Relaxed structures from a DFT study of Si on As's site at the Ga core of the 90° Shockley partial in GaAs (F-43m)

They can include metastable forms and reference structures, such as a clean host or a free molecule. Learned potentials proposed many of the starting structures, and made any amorphous part.

The defect in the dipole's cell (As287Ga288Si, net moment 1 μB), relaxed in r2SCAN:
576
Lattice="19.6274 -19.6999 0.0151 21.968 19.6999 -0.0305 0 0 16.0337" pbc="T T T"
As 20.434 -16.827 0.034
Ga 22.716 -15.985 0.033
As 15.678 -13.547 0.027
As 22.615 -13.533 0.022
Ga 17.995 -12.719 0.026
Ga 24.888 -12.664 0.01
As 10.985 -10.266 0.033
As 17.968 -10.259 0.014
As 24.867 -10.227 0.002
Ga 13.32 -9.437 0.009
Ga 20.284 -9.437 0.01
As 20.322 -6.978 0.001
Ga 29.487 -6.219 0.009
Ga 8.667 -6.051 0.027
As 29.522 -3.781 -0.008
As 36.214 -3.767 0.012
As 8.682 -3.558 0.033
Ga 3.837 -2.869 0.035
As 38.206 -0.437 -0.011
Ga 1.125 0.418 0.05
Ga 35.875 0.351 -0.013
As 35.438 2.809 0.022
As 7.581 3.039 0.014
Ga 37.745 3.692 0.012
As 16.66 6.125 -0.009
As 30.6 6.097 0.031
As 23.58 6.166 -0.007
Ga 32.941 6.942 0.014
Ga 18.965 6.959 -0.011
Ga 25.916 6.983 0
As 12.135 9.417 -0.017
As 19.008 9.415 -0.002
As 25.965 9.451 0.002
Ga 14.431 10.218 0.019
Ga 21.311 10.253 -0.006
Ga 28.297 10.285 0.016
As 21.286 12.711 -0.003
As 28.303 12.765 0.005
Ga 16.682 13.492 -0.002
Ga 23.592 13.539 -0.003
As 23.496 15.997 -0.005
Ga 18.843 16.805 -0.003
As 3.481 -0.414 0.115
Ga 7.666 0.638 0.147
Ga 30.59 3.609 0.075
As 14.403 12.654 0.06
Ga 31.809 -3.006 0.163
As 32.295 -0.656 0.569
Ga 10.908 0.632 1.733
As 12.279 -3.65 1.915
As 28.749 -0.477 1.941
As 34.691 -0.528 1.917
As 14.972 -0.395 1.907
Ga 24.312 0.425 1.92
As 16.982 -16.829 2.035
Ga 19.279 -15.992 2.038
As 19.168 -13.539 2.027
As 26.03 -13.451 2.016
Ga 14.47 -12.763 2.033
Ga 21.467 -12.713 2.026
As 14.469 -10.281 2.021
As 21.436 -10.259 2.013
As 28.305 -10.232 1.99
Ga 30.62 -9.492 1.997
Ga 9.819 -9.403 2.037
Ga 16.801 -9.446 2.021
Ga 23.733 -9.425 2.011
As 30.613 -7.069 1.998
As 16.844 -6.978 2.016
As 23.763 -6.976 2.001
As 9.84 -6.908 2.031
Ga 19.178 -6.158 2.007
Ga 26.067 -6.168 1.995
Ga 12.199 -6.112 1.977
As 5.075 -3.654 2.038
As 19.302 -3.698 2.003
As 26.156 -3.716 1.988
Ga 21.636 -2.861 1.989
Ga 28.46 -2.933 1.994
Ga 35.114 -2.925 2.028
Ga 7.415 -2.8 2.048
Ga 14.666 -2.844 1.976
As 21.951 -0.412 1.969
Ga 17.334 0.401 1.954
Ga 39.289 0.415 2.002
As 17.66 2.849 1.979
As 4.23 2.887 2.03
As 24.624 2.872 1.975
As 10.867 3.034 1.988
Ga 34.167 3.544 2.032
Ga 19.981 3.689 1.98
Ga 27.004 3.663 1.987
Ga 6.452 3.827 2.038
Ga 13.192 3.755 1.969
As 20.107 6.145 1.991
As 27.084 6.135 1.997
As 34.102 6.053 2.011
As 13.244 6.191 1.988
Ga 29.436 6.935 2.04
Ga 8.694 7.044 1.961
Ga 15.55 6.965 1.995
Ga 22.423 6.984 1.993
As 15.572 9.405 2.014
As 22.472 9.444 1.999
As 29.465 9.426 2.02
Ga 17.863 10.237 2.001
Ga 24.792 10.273 2.002
As 17.831 12.687 2.004
As 24.781 12.738 2.002
Ga 20.119 13.522 2
Ga 27.105 13.577 2.007
As 20.015 15.973 1.995
Ga 22.296 16.81 1.995
As 21.984 19.267 2.007
Ga 32.894 -6.258 2.1
Ga 4.663 0.447 2.101
As 31.712 2.747 2.118
As 32.864 -3.831 2.186
As 7.115 -0.326 2.279
Ga 31.024 0.359 2.359
As 11.676 -0.397 3.8
Ga 11.162 -2.819 3.937
Ga 27.628 0.4 3.899
Ga 35.834 0.396 3.897
As 20.436 -16.828 4.042
As 15.684 -13.551 4.032
As 22.613 -13.539 4.032
Ga 18 -12.723 4.03
Ga 24.892 -12.691 4.04
As 10.982 -10.274 4.036
As 17.975 -10.266 4.019
As 24.86 -10.253 4.018
Ga 27.157 -9.459 4.001
Ga 13.311 -9.42 4.023
Ga 20.289 -9.441 4.017
As 20.328 -6.985 4.006
As 27.16 -7.03 3.999
As 13.339 -6.937 4.009
Ga 29.472 -6.322 3.999
Ga 22.638 -6.15 4.003
Ga 15.686 -6.124 4.015
Ga 8.676 -6.028 4.042
As 29.469 -3.911 3.981
As 36.248 -3.756 4.026
As 15.782 -3.653 4.016
As 22.754 -3.697 3.991
Ga 3.814 -2.882 4.032
Ga 18.152 -2.857 4
Ga 25.068 -2.873 3.987
As 3.475 -0.423 4.049
As 18.421 -0.406 3.999
As 25.326 -0.421 3.963
As 38.194 -0.433 4.001
Ga 1.145 0.419 4.018
Ga 14.007 0.412 3.99
Ga 20.798 0.42 3.975
As 28.142 2.823 4.014
As 35.439 2.839 4.026
As 14.261 2.87 3.968
As 21.12 2.868 3.98
As 7.543 3.033 4.044
Ga 16.565 3.684 3.988
Ga 23.463 3.698 3.978
Ga 37.758 3.692 4.005
Ga 9.797 3.892 4.025
As 16.667 6.137 4
As 23.581 6.16 3.991
As 9.825 6.299 3.976
Ga 32.941 6.93 4.016
Ga 12.137 7.019 3.996
Ga 18.97 6.963 3.996
Ga 25.918 6.981 3.996
As 12.134 9.446 3.999
As 19.008 9.415 4.001
As 25.967 9.452 4.002
Ga 14.441 10.209 4.025
Ga 21.309 10.251 4.003
Ga 28.3 10.29 4.015
As 21.281 12.706 4.003
As 28.309 12.776 4.011
Ga 16.696 13.499 4.016
Ga 23.585 13.531 4.003
As 23.48 15.987 3.999
Ga 18.874 16.814 4.003
Ga 22.717 -15.988 4.057
As 8.692 -3.517 4.055
Ga 30.577 3.588 4.113
As 30.596 6.082 4.069
As 14.427 12.637 4.059
Ga 31.687 -3.035 4.196
Ga 8.072 0.664 4.406
As 31.178 -0.633 4.707
Ga 10.283 0.631 5.482
As 28.871 -0.615 5.74
As 34.838 -0.468 5.934
As 10.928 2.959 5.948
As 16.972 -16.834 6.046
Ga 19.273 -16 6.049
As 19.164 -13.546 6.037
Ga 14.511 -12.721 6.035
Ga 21.465 -12.719 6.039
As 14.491 -10.255 6.022
As 21.433 -10.265 6.023
As 28.303 -10.226 6.012
Ga 30.615 -9.473 6.022
Ga 9.818 -9.409 6.039
Ga 16.817 -9.434 6.019
Ga 23.729 -9.428 6.02
As 16.859 -6.974 6.004
As 23.758 -6.982 6.009
As 30.613 -7.045 6.025
As 9.83 -6.916 6.044
Ga 19.188 -6.154 6.005
Ga 26.063 -6.187 6.003
Ga 12.178 -6.078 6.02
As 5.008 -3.707 6.038
As 19.313 -3.698 5.989
As 26.135 -3.744 5.996
As 12.229 -3.588 6.021
Ga 28.439 -3.015 5.965
Ga 21.643 -2.86 5.992
Ga 35.101 -2.931 6.017
Ga 7.31 -2.823 6.046
Ga 14.637 -2.796 6.037
As 21.935 -0.411 5.973
Ga 17.291 0.414 6.034
Ga 24.262 0.441 5.97
Ga 39.333 0.416 5.989
As 4.218 2.88 6.05
As 17.677 2.859 5.994
As 24.6 2.883 5.991
Ga 13.221 3.736 5.986
Ga 19.997 3.688 5.988
Ga 26.966 3.694 5.986
Ga 34.248 3.679 6.045
As 20.112 6.147 5.999
As 34.155 6.144 6.023
As 13.253 6.177 5.989
As 27.069 6.156 6.008
Ga 8.688 7.046 5.998
Ga 15.554 6.969 6.009
Ga 22.427 6.975 5.997
Ga 29.419 6.96 6.043
As 15.576 9.409 6.027
As 22.467 9.432 6.006
As 29.456 9.439 6.026
Ga 17.872 10.229 6.008
Ga 24.784 10.252 6.008
As 17.847 12.673 6.008
As 24.757 12.711 6.009
Ga 20.13 13.527 6.011
Ga 27.072 13.537 6.011
As 20.031 15.981 6.008
Ga 22.314 16.819 6.012
As 22.048 19.282 6.019
As 26.032 -13.483 6.052
Ga 32.91 -6.275 6.077
As 32.881 -3.844 6.141
As 14.893 -0.339 6.14
Ga 4.468 0.418 6.103
As 31.916 2.812 6.136
Ga 6.468 3.779 6.073
As 6.741 -0.411 6.154
Ga 32.588 0.426 6.405
As 10.171 -0.404 7.721
Ga 10.825 -2.797 7.933
As 25.478 -0.412 7.908
Ga 27.878 0.417 7.86
Ga 35.946 0.376 7.914
As 15.683 -13.549 8.042
As 22.619 -13.534 8.044
Ga 18 -12.721 8.041
Ga 24.895 -12.665 8.042
As 10.981 -10.262 8.049
As 17.973 -10.262 8.026
As 24.876 -10.222 8.025
Ga 13.316 -9.433 8.024
Ga 20.288 -9.436 8.025
Ga 27.175 -9.409 8.012
As 13.36 -6.959 7.999
As 20.329 -6.977 8.012
As 27.202 -6.968 8.012
Ga 15.706 -6.152 8.008
Ga 29.513 -6.192 8.023
Ga 8.6 -6.127 8.049
Ga 22.641 -6.142 8.01
As 36.241 -3.789 8.011
As 15.833 -3.695 7.989
As 22.763 -3.684 7.997
As 29.571 -3.737 8.01
Ga 18.188 -2.872 7.996
Ga 25.082 -2.854 7.99
As 18.517 -0.426 7.975
As 38.256 -0.438 8.004
Ga 20.836 0.424 7.973
As 35.45 2.815 8.037
As 7.624 2.882 8.031
As 21.126 2.872 7.997
As 28.176 2.856 7.967
As 14.354 3.001 8.003
Ga 23.461 3.708 7.997
Ga 37.761 3.694 8.028
Ga 9.859 3.796 7.967
Ga 16.636 3.755 8.002
As 30.598 6.098 8.043
As 9.832 6.226 7.978
As 16.707 6.189 8.012
As 23.574 6.163 8.008
Ga 32.938 6.947 8.025
Ga 12.134 6.993 7.993
Ga 19.001 6.996 8.008
Ga 25.908 6.972 8.015
As 12.135 9.42 7.998
As 19.024 9.441 8.017
As 25.947 9.433 8.018
Ga 14.434 10.214 8.033
Ga 21.323 10.264 8.013
Ga 28.274 10.252 8.032
As 21.29 12.716 8.018
As 28.252 12.718 8.023
Ga 16.698 13.472 8.009
Ga 23.593 13.538 8.019
As 23.491 15.992 8.021
Ga 18.868 16.797 8.014
As 20.432 -16.83 8.06
Ga 22.713 -15.991 8.063
As 8.512 -3.668 8.059
Ga 3.824 -2.871 8.061
Ga 1.146 0.416 8.094
Ga 7.89 0.397 8.143
Ga 30.589 3.609 8.082
As 14.412 12.65 8.072
Ga 31.887 -3.014 8.203
As 3.482 -0.418 8.155
Ga 13.861 0.619 8.242
As 32.446 -0.625 8.703
Ga 11.643 0.62 9.343
As 34.721 -0.615 9.786
As 12.254 -3.579 9.877
As 28.765 -0.469 9.928
Ga 24.319 0.43 9.928
As 10.966 2.943 9.936
As 19.167 -13.539 10.046
As 26.042 -13.501 10.024
Ga 14.471 -12.766 10.043
Ga 21.467 -12.712 10.042
As 14.472 -10.286 10.028
As 21.437 -10.257 10.029
As 28.301 -10.237 10.006
Ga 16.804 -9.452 10.029
Ga 30.615 -9.497 10.012
Ga 23.733 -9.416 10.025
As 30.609 -7.074 10.015
As 16.852 -6.986 10.017
As 23.766 -6.967 10.015
As 9.837 -6.905 10.045
Ga 19.182 -6.16 10.015
Ga 26.071 -6.157 10.011
Ga 12.188 -6.066 9.968
As 19.315 -3.7 10.005
As 26.162 -3.704 9.999
Ga 35.115 -3.033 10.031
Ga 21.645 -2.855 9.997
Ga 28.47 -2.927 10.007
Ga 14.694 -2.823 9.972
As 15.213 -0.41 10
As 21.965 -0.407 9.97
Ga 17.497 0.411 10.008
Ga 39.287 0.42 10.034
As 4.239 2.872 10.046
As 17.707 2.869 10.005
As 24.624 2.876 9.992
Ga 34.153 3.558 10.035
Ga 20.011 3.702 10.008
Ga 27.003 3.665 10.004
Ga 6.488 3.755 10.005
Ga 13.21 3.826 9.984
As 27.083 6.136 10.014
As 34.098 6.061 10.022
As 13.27 6.243 10.012
As 20.123 6.156 10.012
Ga 8.691 7.038 9.97
Ga 15.575 6.992 10.018
Ga 22.433 6.988 10.015
As 15.584 9.424 10.034
As 22.474 9.445 10.02
As 29.464 9.427 10.035
Ga 17.875 10.248 10.024
Ga 24.791 10.268 10.023
As 17.838 12.694 10.029
As 24.772 12.729 10.026
Ga 20.126 13.525 10.024
Ga 27.091 13.563 10.034
As 20.019 15.977 10.023
Ga 22.302 16.813 10.025
As 21.986 19.27 10.049
As 16.984 -16.828 10.057
Ga 19.282 -15.991 10.06
Ga 9.82 -9.399 10.057
Ga 32.898 -6.301 10.119
As 5.046 -3.673 10.068
Ga 7.364 -2.794 10.113
Ga 4.681 0.429 10.139
As 31.699 2.766 10.138
Ga 29.434 6.939 10.054
As 32.861 -3.875 10.23
As 7.064 -0.338 10.305
Ga 31.022 0.384 10.408
As 11.759 -0.347 11.653
Ga 11.227 -2.749 11.943
Ga 27.64 0.397 11.906
Ga 9.841 3.839 11.943
As 15.673 -13.557 12.047
As 22.614 -13.541 12.046
Ga 17.993 -12.727 12.045
Ga 24.894 -12.698 12.026
As 17.97 -10.268 12.035
As 24.858 -10.257 12.024
Ga 27.154 -9.461 12.014
Ga 13.313 -9.42 12.022
Ga 20.285 -9.442 12.03
As 20.325 -6.984 12.02
As 27.155 -7.032 12.015
As 13.346 -6.939 11.987
Ga 29.467 -6.328 12.018
Ga 15.697 -6.143 12.016
Ga 22.635 -6.147 12.017
As 29.457 -3.916 11.997
As 15.813 -3.682 11.998
As 22.752 -3.692 12.005
Ga 18.18 -2.866 12.006
Ga 25.066 -2.867 11.999
As 18.539 -0.422 12.037
As 25.331 -0.415 11.974
As 38.083 -0.436 11.971
Ga 14.069 0.379 11.983
Ga 20.876 0.421 12.009
Ga 35.688 0.398 11.955
As 28.141 2.824 12.03
As 35.412 2.845 12.029
As 14.274 2.862 11.966
As 21.139 2.873 12.01
As 7.582 2.988 12.031
Ga 16.566 3.684 12
Ga 23.475 3.704 12.004
Ga 37.749 3.685 12.019
As 16.676 6.139 12.019
As 23.59 6.165 12.014
As 9.838 6.261 11.96
Ga 32.939 6.933 12.036
Ga 12.134 7.03 12.008
Ga 18.976 6.966 12.015
Ga 25.924 6.985 12.017
As 19.012 9.419 12.024
As 12.13 9.452 12.018
As 25.973 9.456 12.022
Ga 14.442 10.199 12.046
Ga 21.312 10.254 12.025
Ga 28.307 10.297 12.033
As 21.283 12.709 12.029
As 28.322 12.784 12.029
Ga 16.69 13.492 12.041
Ga 23.587 13.533 12.028
As 23.484 15.989 12.031
Ga 18.853 16.813 12.02
As 20.44 -16.829 12.063
Ga 22.723 -15.992 12.057
As 10.984 -10.272 12.053
Ga 8.691 -6.008 12.059
As 36.232 -3.76 12.067
As 8.732 -3.495 12.068
Ga 3.818 -2.879 12.067
As 3.488 -0.42 12.094
Ga 1.151 0.418 12.063
Ga 30.565 3.609 12.135
As 30.591 6.096 12.085
As 14.425 12.624 12.087
Ga 31.673 -3.045 12.227
Ga 8.18 0.62 12.374
As 31.141 -0.64 12.7
Ga 10.418 0.591 13.469
As 28.852 -0.63 13.758
As 10.916 2.972 13.921
As 26.033 -13.465 14.045
Ga 21.459 -12.721 14.048
As 14.487 -10.252 14.031
As 21.426 -10.266 14.039
As 28.304 -10.242 14.019
Ga 30.611 -9.477 14.04
Ga 16.815 -9.436 14.037
Ga 23.723 -9.434 14.028
As 30.602 -7.053 14.046
As 16.856 -6.977 14.022
As 23.749 -6.987 14.023
Ga 19.186 -6.158 14.024
Ga 26.053 -6.195 14.019
Ga 12.208 -6.105 14.007
As 26.116 -3.75 14.01
As 19.315 -3.702 14.012
As 12.29 -3.642 13.992
Ga 28.418 -3.032 13.983
Ga 14.677 -2.858 14.016
Ga 21.647 -2.862 14.014
As 34.749 -0.466 14.002
As 21.963 -0.414 14.021
Ga 17.374 0.406 14.032
Ga 24.287 0.438 14.003
Ga 39.245 0.41 13.994
As 17.668 2.854 14.012
As 24.608 2.883 14.016
Ga 13.202 3.738 13.962
Ga 19.991 3.689 14.013
Ga 26.972 3.693 14.011
Ga 6.467 3.809 14.009
As 20.112 6.146 14.019
As 34.152 6.14 14.039
As 13.252 6.178 13.997
As 27.075 6.157 14.028
Ga 8.701 7.027 13.98
Ga 15.551 6.965 14.023
Ga 22.429 6.978 14.019
As 15.575 9.405 14.05
As 22.473 9.436 14.025
As 29.462 9.448 14.045
Ga 17.868 10.231 14.028
Ga 24.793 10.261 14.028
As 17.839 12.677 14.037
As 24.774 12.723 14.029
Ga 20.12 13.531 14.029
Ga 27.095 13.555 14.031
As 20.015 15.988 14.028
Ga 22.299 16.823 14.029
As 21.986 19.281 14.021
As 16.958 -16.833 14.059
Ga 19.267 -16.002 14.061
As 19.156 -13.547 14.054
Ga 14.506 -12.719 14.052
Ga 9.823 -9.402 14.06
As 9.851 -6.907 14.054
Ga 32.898 -6.283 14.097
As 5.054 -3.684 14.061
Ga 35.063 -2.923 14.054
Ga 7.385 -2.831 14.085
As 15.017 -0.412 14.064
Ga 4.522 0.431 14.128
As 31.894 2.828 14.144
As 4.231 2.885 14.055
Ga 34.23 3.674 14.07
Ga 29.421 6.967 14.068
As 32.854 -3.859 14.167
As 6.851 -0.396 14.176
Ga 32.466 0.431 14.428
Si 11.234 -0.328 15.631
As 25.489 -0.42 15.941
Ga 27.89 0.41 15.896
Ga 9.875 3.818 15.946
Ga 27.17 -9.432 16.022
As 13.363 -6.967 16.016
As 27.183 -6.994 16.026
Ga 15.707 -6.157 16.032
Ga 22.637 -6.149 16.03
As 15.829 -3.7 16.02
As 22.758 -3.69 16.022
Ga 18.182 -2.881 16.02
Ga 25.078 -2.861 16.015
Ga 11.091 -2.71 15.966
As 18.499 -0.433 16.019
Ga 13.678 0.434 15.957
Ga 20.827 0.42 16.01
As 14.219 2.864 15.99
As 21.123 2.868 16.017
As 28.181 2.851 15.99
Ga 16.539 3.669 16.013
Ga 23.461 3.709 16.017
As 9.829 6.242 15.989
Ga 12.137 6.99 16.003
